Relaxed point defects in Ca19In8N7 (Fm-3m)

Each is one defect in a periodic cell, named by the atoms that it adds and removes. Nearby atoms may have rearranged, and its site needn't be the most stable one. Unless it was free, the lattice is the bulk crystal's, which may come from another functional.

One interstitial H atom (Ca19HIn8N7), relaxed in r2SCAN with the lattice free:
35
Lattice="7.2784 -0.0001 -7.2785 0.0275 -7.415 7.306 -7.333 -0.0004 -7.3329" pbc="T T T"
Ca -2.424 -0.037 -12.138
N -0.039 -0.037 -12.043
Ca -4.855 -0.037 -9.706
H -2.443 -0.037 -9.725
Ca -0.092 -0.037 -9.704
Ca -2.422 -0.037 -7.374
Ca -2.385 -5.051 -7.262
N 0.013 -4.869 -7.269
Ca -4.904 -2.454 -7.297
Ca 0.008 -2.516 -7.274
Ca -7.301 -0.037 -7.305
N -4.761 -0.037 -7.321
N 0.009 -0.037 -7.273
Ca 2.423 -0.037 -7.277
Ca 4.921 -2.438 -7.235
N 4.761 -0.037 -7.249
Ca 0.013 -5.035 -4.881
Ca -7.293 -2.454 -4.908
Ca -4.921 -0.037 -4.925
Ca 0.005 -0.037 -4.859
In 4.741 -4.904 -4.719
In -4.708 -4.832 -4.712
In 2.598 -2.657 -4.684
In -2.565 -2.585 -4.746
In -4.742 -2.585 -2.569
In 2.564 -4.904 -2.541
In -2.522 -4.683 -2.526
In 4.783 -2.806 -2.499
N 0.033 -0.037 -2.522
Ca -7.258 -5.051 -2.389
Ca 0.047 -2.438 -2.362
Ca -2.362 -0.037 -2.366
Ca -4.877 -5.035 0.009
Ca 0.035 -4.972 0.031
N 0.04 -2.62 0.036

One N vacancy (Ca38In16N13), relaxed in r2SCAN:
67
Lattice="-7.3375 -7.3375 0 7.3375 -7.3375 0 0 0 14.6751" pbc="T T T"
Ca -2.387 -12.283 0
N 0.035 -12.129 0
Ca 2.389 -12.056 0
Ca -0.045 -9.767 0
Ca -2.38 -7.338 0
N -0.035 -7.338 0
Ca 2.447 -7.338 0
N 4.813 -7.338 0
Ca 7.294 -7.338 0
Ca -0.045 -4.908 0
Ca 2.389 -2.619 0
N 0.035 -2.546 0
Ca -2.387 -2.392 0
Ca 0.025 -12.27 2.408
Ca 4.932 -7.338 2.412
Ca 0.025 -2.405 2.408
In -2.593 -9.891 2.543
Ca 0.022 -7.338 2.459
In -2.593 -4.784 2.543
In 2.573 -9.877 2.576
N -7.305 -7.338 2.551
Ca -4.954 -7.338 2.63
In 2.573 -4.799 2.576
In -2.553 -12.115 4.765
In 2.581 -12.083 4.786
N 0.003 -7.338 4.79
In -2.553 -2.561 4.765
In 2.581 -2.592 4.786
Ca -0.001 -9.739 4.938
Ca 2.406 -7.338 4.941
Ca 7.271 -7.338 4.922
Ca -0.001 -4.936 4.938
Ca -2.38 -7.338 4.954
Ca 0.003 -12.23 7.338
N -0.001 -9.888 7.338
Ca -2.399 -9.743 7.338
Ca 2.401 -9.736 7.338
Ca -4.898 -7.338 7.338
N -2.548 -7.338 7.338
Ca 0.007 -7.338 7.338
N 2.549 -7.338 7.338
Ca 4.885 -7.338 7.338
N 7.335 -7.338 7.338
Ca -2.399 -4.932 7.338
Ca 2.401 -4.939 7.338
N -0.001 -4.787 7.338
Ca 0.003 -2.445 7.338
Ca -0.001 -9.739 9.737
Ca -2.38 -7.338 9.721
Ca 2.406 -7.338 9.734
Ca -0.001 -4.936 9.737
Ca 7.271 -7.338 9.753
In -2.553 -12.115 9.91
In 2.581 -12.083 9.889
N 0.003 -7.338 9.885
In -2.553 -2.561 9.91
In 2.581 -2.592 9.889
Ca -4.954 -7.338 12.045
In -2.593 -9.891 12.132
In 2.573 -9.877 12.099
N -7.305 -7.338 12.124
In -2.593 -4.784 12.132
In 2.573 -4.799 12.099
Ca 0.022 -7.338 12.216
Ca 0.025 -12.27 12.267
Ca 4.932 -7.338 12.263
Ca 0.025 -2.405 12.267
